Relaxed structures from a DFT study of AlMe2Cl adsorbed on bare anatase TiO2(101)

They can include metastable forms and reference structures, such as a clean host or a free molecule. Learned potentials proposed many of the starting structures, and made any amorphous part.

A slab (AlC2ClH6O96Ti48), relaxed in r2SCAN+rVV10 with the first 36 atoms held:
154
Lattice="11.3252 0 0 0 10.2475 0 0 0 34" pbc="T T F"
O 3.773 1.525 5
O 7.548 1.525 5
O 11.323 1.525 5
O 1.885 6.649 5
O 5.661 6.649 5
O 9.436 6.649 5
O 1.886 3.627 5.66
O 5.661 3.627 5.66
O 9.436 3.627 5.66
O 3.773 8.751 5.66
O 7.548 8.751 5.66
O 11.323 8.751 5.66
Ti 3.774 3.12 5.878
Ti 7.549 3.12 5.878
Ti 11.324 3.12 5.878
Ti 1.886 8.243 5.878
Ti 5.661 8.243 5.878
Ti 9.436 8.243 5.878
Ti 3.773 0.345 6.408
Ti 7.548 0.345 6.408
Ti 11.323 0.345 6.408
O 3.773 5.083 6.402
O 7.548 5.083 6.402
O 11.323 5.083 6.402
Ti 1.885 5.469 6.408
Ti 5.66 5.469 6.408
Ti 9.435 5.469 6.408
O 1.886 10.207 6.402
O 5.661 10.207 6.402
O 9.436 10.207 6.402
O 3.773 2.171 7.378
O 7.549 2.171 7.378
O 11.324 2.171 7.378
O 1.886 7.295 7.378
O 5.661 7.295 7.378
O 9.436 7.295 7.378
O 1.886 5.045 8.449
O 5.66 5.044 8.447
O 9.435 5.046 8.448
O 3.772 10.161 8.454
O 7.549 10.159 8.457
O 11.323 10.157 8.463
Ti 0.002 1.651 9.32
Ti 3.772 1.667 9.322
Ti 7.546 1.662 9.321
Ti 1.885 6.797 9.319
Ti 5.66 6.798 9.318
Ti 9.437 6.804 9.311
O 1.885 2.065 9.372
O 5.661 2.067 9.37
O 9.437 2.064 9.37
O 3.773 7.198 9.371
O 7.55 7.198 9.37
O 11.322 7.197 9.373
O 3.773 3.565 9.934
O 7.549 3.564 9.93
O 11.324 3.565 9.928
Ti 1.882 3.949 9.986
Ti 5.661 3.949 9.984
Ti 9.44 3.938 9.975
O 1.885 8.688 9.959
O 5.661 8.689 9.956
O 9.436 8.687 9.959
Ti -0.001 9.07 10.03
Ti 3.772 9.077 10.001
Ti 7.547 9.075 10.008
O 3.774 0.612 10.845
O 7.548 0.608 10.848
O 1.879 5.738 10.841
O 5.664 5.737 10.838
O 9.439 5.739 10.841
O -0.001 0.607 10.853
O 1.88 3.537 11.946
O 5.664 3.537 11.947
O 9.439 3.534 11.939
O 11.321 8.645 12.002
O 3.769 8.658 11.972
O 7.552 8.65 11.984
Ti 0.007 0.164 12.825
Ti 3.772 0.193 12.82
Ti 7.542 0.183 12.822
Ti 1.885 5.329 12.801
Ti 5.66 5.329 12.798
Ti 9.437 5.353 12.761
O 3.773 5.721 12.849
O 1.885 0.574 12.863
O 5.662 0.576 12.862
O 9.438 0.574 12.86
O 7.55 5.718 12.86
O 11.32 5.714 12.879
O 3.774 2.077 13.419
O 7.549 2.074 13.423
O 11.323 2.076 13.425
Ti 9.441 2.452 13.44
O 5.661 7.201 13.446
Ti 1.882 2.476 13.471
Ti 5.661 2.478 13.47
O 1.885 7.196 13.47
O 9.434 7.189 13.487
Ti 3.773 7.603 13.503
Ti 7.543 7.6 13.532
Ti 0.002 7.587 13.592
O 1.902 4.233 14.325
O 5.655 4.235 14.328
O 9.423 4.228 14.311
O 3.774 9.369 14.363
O 7.554 9.367 14.371
O 11.324 9.37 14.383
O 1.885 1.995 15.415
O 5.662 1.994 15.419
O 9.436 2.001 15.424
O 3.791 7.133 15.443
O 0.014 7.135 15.523
O 7.503 7.132 15.481
Ti 9.445 3.933 16.224
O 3.776 4.229 16.349
O 7.542 4.237 16.335
O 0.001 4.252 16.3
Ti 1.883 3.847 16.358
Ti 5.657 3.836 16.361
Ti 0.009 8.934 16.428
Ti 3.774 8.963 16.412
Ti 7.548 8.959 16.423
O 1.884 9.347 16.422
O 5.671 9.354 16.419
O 9.44 9.392 16.412
Ti 1.882 1.073 16.93
Ti 5.664 1.067 16.933
Ti 9.449 1.063 16.915
Ti 3.776 6.18 16.942
O 9.422 5.693 17.038
Ti 7.522 6.176 17.003
O 3.776 0.565 17.149
O 1.908 5.682 17.131
Ti 0.014 6.161 17.123
O 7.562 0.583 17.168
O 11.321 0.584 17.161
O 5.649 5.663 17.166
O 1.881 2.682 17.777
O 5.665 2.676 17.788
O 9.467 2.755 17.808
O 3.777 7.786 17.812
O 7.568 7.803 17.837
O 11.315 7.821 17.872
H 7.048 4.354 19.045
Cl 11.242 4.979 19.406
H 8.151 5.754 19.359
Al 9.475 3.533 19.478
C 7.903 4.715 19.625
H 10.83 1.6 20.46
C 9.895 2.102 20.729
H 7.538 4.789 20.654
H 9.11 1.338 20.751
H 10.011 2.46 21.755

A slab (AlC2ClH6O96Ti48), relaxed in r2SCAN+rVV10 with the first 36 atoms held:
154
Lattice="11.3252 0 0 0 10.2475 0 0 0 34" pbc="T T F"
O 3.773 1.525 5
O 7.548 1.525 5
O 11.323 1.525 5
O 1.885 6.649 5
O 5.661 6.649 5
O 9.436 6.649 5
O 1.886 3.627 5.66
O 5.661 3.627 5.66
O 9.436 3.627 5.66
O 3.773 8.751 5.66
O 7.548 8.751 5.66
O 11.323 8.751 5.66
Ti 3.774 3.12 5.878
Ti 7.549 3.12 5.878
Ti 11.324 3.12 5.878
Ti 1.886 8.243 5.878
Ti 5.661 8.243 5.878
Ti 9.436 8.243 5.878
Ti 3.773 0.345 6.408
Ti 7.548 0.345 6.408
Ti 11.323 0.345 6.408
O 3.773 5.083 6.402
O 7.548 5.083 6.402
O 11.323 5.083 6.402
Ti 1.885 5.469 6.408
Ti 5.66 5.469 6.408
Ti 9.435 5.469 6.408
O 1.886 10.207 6.402
O 5.661 10.207 6.402
O 9.436 10.207 6.402
O 3.773 2.171 7.378
O 7.549 2.171 7.378
O 11.324 2.171 7.378
O 1.886 7.295 7.378
O 5.661 7.295 7.378
O 9.436 7.295 7.378
O 1.885 5.046 8.448
O 5.661 5.045 8.449
O 9.435 5.044 8.447
O 3.773 10.157 8.463
O 7.547 10.161 8.454
O 11.324 10.159 8.457
Ti 3.777 1.651 9.32
Ti 7.547 1.668 9.322
Ti 11.321 1.662 9.321
Ti 1.886 6.805 9.311
Ti 5.66 6.797 9.319
Ti 9.435 6.798 9.318
O 1.887 2.065 9.37
O 5.66 2.066 9.372
O 9.436 2.067 9.37
O -0.001 7.198 9.37
O 3.772 7.198 9.373
O 7.548 7.198 9.371
O 3.773 3.565 9.928
O 7.548 3.565 9.934
O 11.324 3.565 9.93
Ti 1.889 3.938 9.975
Ti 5.657 3.949 9.986
Ti 9.436 3.949 9.984
O 1.885 8.687 9.96
O 5.66 8.688 9.959
O 9.436 8.689 9.956
Ti 3.774 9.07 10.03
Ti 7.547 9.077 10.001
Ti 11.322 9.075 10.009
O 7.549 0.612 10.845
O 11.323 0.609 10.849
O 1.888 5.739 10.841
O 5.654 5.739 10.841
O 9.439 5.737 10.838
O 3.774 0.607 10.853
O 1.888 3.534 11.939
O 5.655 3.538 11.946
O 9.44 3.537 11.947
O 3.77 8.645 12.003
O 0.002 8.65 11.985
O 7.544 8.658 11.972
Ti 3.782 0.165 12.825
Ti 7.547 0.194 12.82
Ti 11.317 0.183 12.823
Ti 5.659 5.329 12.801
Ti 9.434 5.33 12.798
Ti 1.886 5.353 12.761
O 7.548 5.722 12.849
O 1.887 0.574 12.86
O 5.66 0.575 12.863
O 9.437 0.576 12.862
O 0 5.719 12.86
O 3.77 5.714 12.878
O 3.773 2.076 13.425
O 7.549 2.078 13.419
O 11.324 2.074 13.424
Ti 1.891 2.453 13.44
O 9.435 7.201 13.447
Ti 5.657 2.476 13.471
Ti 9.436 2.478 13.47
O 1.884 7.19 13.487
O 5.659 7.196 13.47
Ti 7.547 7.603 13.503
Ti 11.318 7.6 13.533
Ti 3.777 7.587 13.592
O 1.873 4.228 14.311
O 5.677 4.234 14.325
O 9.429 4.236 14.328
O 0.004 9.367 14.371
O 3.773 9.371 14.384
O 7.549 9.37 14.363
O 1.887 2.002 15.424
O 5.659 1.996 15.415
O 9.436 1.994 15.419
O 7.565 7.134 15.443
O 3.788 7.136 15.523
O 11.279 7.132 15.482
Ti 1.894 3.934 16.224
O 7.55 4.23 16.349
O 11.316 4.239 16.333
O 3.775 4.253 16.301
Ti 5.658 3.848 16.358
Ti 9.431 3.837 16.36
Ti 3.784 8.935 16.428
Ti 7.548 8.963 16.412
Ti 11.323 8.96 16.423
O 5.659 9.348 16.422
O 1.889 9.394 16.413
O 9.445 9.355 16.419
Ti 1.898 1.064 16.916
Ti 5.656 1.074 16.93
Ti 9.438 1.068 16.933
Ti 7.55 6.181 16.942
O 1.872 5.694 17.038
Ti 11.296 6.177 17.005
O 7.55 0.566 17.149
O 5.682 5.682 17.131
Ti 3.789 6.161 17.123
O 0.011 0.584 17.168
O 3.77 0.585 17.162
O 9.423 5.665 17.166
O 5.655 2.682 17.777
O 9.44 2.677 17.788
O 1.915 2.756 17.809
O 0.017 7.805 17.838
O 7.552 7.787 17.813
O 3.764 7.822 17.872
H 10.823 4.371 19.032
Cl 3.69 4.98 19.406
H 0.606 5.765 19.358
Al 1.918 3.538 19.477
C 0.351 4.727 19.618
H 3.258 1.6 20.476
H 11.304 4.798 20.645
C 2.323 2.108 20.735
H 1.534 1.348 20.751
H 2.431 2.468 21.761

A slab (AlC2ClH6O96Ti48), relaxed in r2SCAN+rVV10 with the first 36 atoms held:
154
Lattice="11.3252 0 0 0 10.2475 0 0 0 34" pbc="T T F"
O 3.773 1.525 5
O 7.548 1.525 5
O 11.323 1.525 5
O 1.885 6.649 5
O 5.661 6.649 5
O 9.436 6.649 5
O 1.886 3.627 5.66
O 5.661 3.627 5.66
O 9.436 3.627 5.66
O 3.773 8.751 5.66
O 7.548 8.751 5.66
O 11.323 8.751 5.66
Ti 3.774 3.12 5.878
Ti 7.549 3.12 5.878
Ti 11.324 3.12 5.878
Ti 1.886 8.243 5.878
Ti 5.661 8.243 5.878
Ti 9.436 8.243 5.878
Ti 3.773 0.345 6.408
Ti 7.548 0.345 6.408
Ti 11.323 0.345 6.408
O 3.773 5.083 6.402
O 7.548 5.083 6.402
O 11.323 5.083 6.402
Ti 1.885 5.469 6.408
Ti 5.66 5.469 6.408
Ti 9.435 5.469 6.408
O 1.886 10.207 6.402
O 5.661 10.207 6.402
O 9.436 10.207 6.402
O 3.773 2.171 7.378
O 7.549 2.171 7.378
O 11.324 2.171 7.378
O 1.886 7.295 7.378
O 5.661 7.295 7.378
O 9.436 7.295 7.378
O 1.885 5.044 8.448
O 5.661 5.047 8.45
O 9.437 5.044 8.448
O 3.772 10.159 8.459
O 7.548 10.158 8.46
O 11.323 10.162 8.457
Ti 3.774 1.661 9.315
Ti 7.55 1.655 9.311
Ti 11.324 1.67 9.322
Ti 1.884 6.798 9.32
Ti 5.66 6.799 9.316
Ti 9.437 6.798 9.32
O 1.888 2.066 9.37
O 5.662 2.067 9.371
O 9.435 2.066 9.371
O 3.772 7.197 9.37
O 7.549 7.197 9.371
O 11.323 7.199 9.373
O 3.774 3.565 9.931
O 7.549 3.566 9.931
O 11.324 3.566 9.932
Ti 1.889 3.948 9.983
Ti 5.663 3.946 9.985
Ti 9.432 3.949 9.984
O 1.885 8.688 9.961
O 5.66 8.688 9.954
O 9.436 8.688 9.96
Ti 3.773 9.068 10.015
Ti 7.548 9.062 10.027
Ti 11.323 9.081 10.004
O 0.001 0.618 10.848
O 3.774 0.607 10.847
O 7.55 0.609 10.845
O 1.888 5.734 10.84
O 5.66 5.748 10.845
O 9.431 5.735 10.841
O 1.884 3.536 11.949
O 5.661 3.547 11.936
O 9.441 3.538 11.951
O 3.785 8.646 11.993
O 7.534 8.648 11.995
O 11.32 8.671 11.977
Ti 0.001 0.204 12.823
Ti 3.775 0.186 12.798
Ti 7.554 0.181 12.789
Ti 1.878 5.325 12.799
Ti 9.438 5.328 12.8
Ti 5.659 5.351 12.794
O 1.887 0.583 12.856
O 5.663 0.574 12.862
O 9.441 0.587 12.854
O 3.771 5.723 12.877
O 7.547 5.728 12.877
O 11.321 5.708 12.865
O 0.001 2.08 13.445
O 3.776 2.081 13.408
O 7.55 2.084 13.41
Ti 5.666 2.471 13.445
O 1.872 7.203 13.419
O 9.446 7.205 13.425
Ti 1.894 2.478 13.472
Ti 9.43 2.479 13.473
O 5.657 7.19 13.549
Ti 11.321 7.611 13.502
Ti 3.755 7.586 13.561
Ti 7.561 7.578 13.593
O 1.88 4.23 14.335
O 5.664 4.237 14.305
O 9.432 4.236 14.338
O 0.007 9.373 14.377
O 3.75 9.381 14.364
O 7.581 9.397 14.356
O 1.919 1.987 15.431
O 5.658 2.04 15.398
O 9.422 1.994 15.43
O 11.319 7.136 15.446
O 3.596 7.172 15.509
O 7.7 7.194 15.512
O 5.67 9.499 16.184
Ti 5.663 3.875 16.293
O 11.322 4.213 16.35
O 3.75 4.278 16.343
Ti 3.852 8.996 16.338
Ti 7.532 9 16.316
Ti 1.857 3.816 16.369
Ti 9.453 3.828 16.369
O 7.564 4.264 16.366
Ti 0.018 8.969 16.417
O 1.922 9.326 16.491
O 9.429 9.341 16.479
Ti 1.914 1.051 16.943
Ti 5.675 1.123 16.922
Ti 9.431 1.062 16.942
O 5.662 5.743 16.881
Ti 11.312 6.19 16.946
Ti 3.715 6.099 17.016
O 0.012 0.567 17.133
Ti 7.553 6.097 17.084
O 3.805 0.571 17.18
O 7.542 0.596 17.161
O 1.848 5.672 17.162
O 9.459 5.667 17.181
O 5.667 2.753 17.745
O 1.884 2.667 17.792
O 9.444 2.677 17.796
O 11.323 7.782 17.823
O 4.29 7.858 17.767
O 7.1 7.931 17.772
Al 5.729 7.354 18.877
H 7.193 4.613 19.116
C 7.283 5.696 19.259
Cl 4.077 5.602 19.381
H 8.323 5.958 19.485
H 6.742 5.89 20.191
H 5.428 9.504 20.21
C 5.762 8.489 20.455
H 6.769 8.578 20.872
H 5.104 8.125 21.247

A slab (AlC2ClH6O96Ti48), relaxed in r2SCAN+rVV10 with the first 36 atoms held:
154
Lattice="11.3252 0 0 0 10.2475 0 0 0 34" pbc="T T F"
O 3.773 1.525 5
O 7.548 1.525 5
O 11.323 1.525 5
O 1.885 6.649 5
O 5.661 6.649 5
O 9.436 6.649 5
O 1.886 3.627 5.66
O 5.661 3.627 5.66
O 9.436 3.627 5.66
O 3.773 8.751 5.66
O 7.548 8.751 5.66
O 11.323 8.751 5.66
Ti 3.774 3.12 5.878
Ti 7.549 3.12 5.878
Ti 11.324 3.12 5.878
Ti 1.886 8.243 5.878
Ti 5.661 8.243 5.878
Ti 9.436 8.243 5.878
Ti 3.773 0.345 6.408
Ti 7.548 0.345 6.408
Ti 11.323 0.345 6.408
O 3.773 5.083 6.402
O 7.548 5.083 6.402
O 11.323 5.083 6.402
Ti 1.885 5.469 6.408
Ti 5.66 5.469 6.408
Ti 9.435 5.469 6.408
O 1.886 10.207 6.402
O 5.661 10.207 6.402
O 9.436 10.207 6.402
O 3.773 2.171 7.378
O 7.549 2.171 7.378
O 11.324 2.171 7.378
O 1.886 7.295 7.378
O 5.661 7.295 7.378
O 9.436 7.295 7.378
O 3.774 10.16 8.449
O 1.885 5.036 8.458
O 5.662 5.039 8.454
O 9.436 5.038 8.453
O 7.548 10.162 8.456
O 11.322 10.162 8.453
Ti 3.775 1.678 9.295
Ti 7.551 1.663 9.316
Ti 11.323 1.671 9.306
Ti 1.882 6.775 9.316
Ti 5.666 6.783 9.318
Ti 9.431 6.782 9.318
O 1.887 2.056 9.39
O 5.662 2.058 9.389
O 9.437 2.059 9.388
O 3.772 7.181 9.381
O 7.548 7.182 9.387
O 11.323 7.18 9.386
O 0 3.564 9.938
O 3.774 3.563 9.934
O 7.549 3.565 9.939
O 1.885 8.687 9.93
O 5.66 8.687 9.937
O 9.435 8.686 9.94
Ti 1.886 3.937 10.008
Ti 5.664 3.942 9.996
Ti 9.436 3.943 9.996
Ti 3.771 9.048 9.972
Ti 7.548 9.067 9.995
Ti 11.323 9.056 9.982
O 3.775 0.603 10.843
O 7.556 0.602 10.857
O 11.323 0.604 10.853
O 1.889 5.724 10.861
O 5.657 5.729 10.857
O 9.432 5.726 10.854
O 1.89 3.507 11.98
O 5.654 3.519 11.965
O 9.444 3.517 11.966
O 0.009 8.638 11.963
O 3.764 8.633 11.969
O 7.539 8.641 11.974
Ti 3.778 0.232 12.715
Ti 0.001 0.205 12.751
Ti 7.553 0.182 12.791
Ti 1.876 5.274 12.798
Ti 5.679 5.292 12.8
Ti 9.421 5.29 12.799
O 1.891 0.547 12.895
O 9.441 0.539 12.904
O 5.665 0.552 12.884
O 3.771 5.678 12.901
O 7.546 5.675 12.887
O 11.321 5.676 12.881
O 0 2.054 13.445
O 3.779 2.058 13.445
O 7.554 2.062 13.413
O 5.657 7.179 13.447
O 9.43 7.187 13.415
Ti 3.77 7.537 13.448
Ti 1.886 2.437 13.531
Ti 5.674 2.45 13.486
Ti 9.436 2.45 13.492
O 1.885 7.175 13.467
Ti 11.315 7.549 13.453
Ti 7.547 7.585 13.496
O 1.87 4.199 14.376
O 5.685 4.202 14.373
O 9.428 4.202 14.376
O 0.01 9.328 14.373
O 7.543 9.322 14.396
O 3.803 9.367 14.359
O 5.712 1.946 15.438
O 9.406 1.948 15.44
O 7.553 7.056 15.449
O 11.252 7.069 15.433
O 1.886 1.939 15.489
O 3.785 7.121 15.5
Ti 3.782 9.046 16.148
Ti 0.008 8.981 16.228
O 3.779 4.177 16.343
Ti 1.859 3.727 16.356
Ti 5.709 3.744 16.362
Ti 9.423 3.748 16.373
O 0 4.178 16.418
Ti 7.56 8.895 16.366
O 1.913 9.237 16.444
O 7.55 4.156 16.47
O 5.645 9.206 16.535
O 9.46 9.207 16.508
Ti 5.688 0.994 16.945
Ti 9.435 0.988 16.94
Ti 3.773 5.981 16.852
Ti 11.294 6.086 16.891
O 11.322 0.505 17.043
Ti 7.556 6.139 16.962
O 3.796 0.522 17.065
O 7.557 0.476 17.13
Ti 1.893 0.999 17.068
O 1.905 5.622 17.143
O 5.624 5.644 17.186
O 9.455 5.639 17.16
O 1.896 2.638 17.841
O 5.649 2.59 17.806
O 9.456 2.58 17.808
O 7.552 7.694 17.843
O 0.294 7.687 17.855
O 3.495 7.67 18.102
H 5.502 7.829 18.667
Al 1.753 7.896 18.863
C 4.522 7.89 19.13
Cl 1.828 10.024 19.469
H 4.369 8.879 19.561
H 4.414 7.132 19.905
H 2.032 5.697 20.169
C 1.699 6.713 20.404
H 0.673 6.628 20.774
H 2.303 7.067 21.243
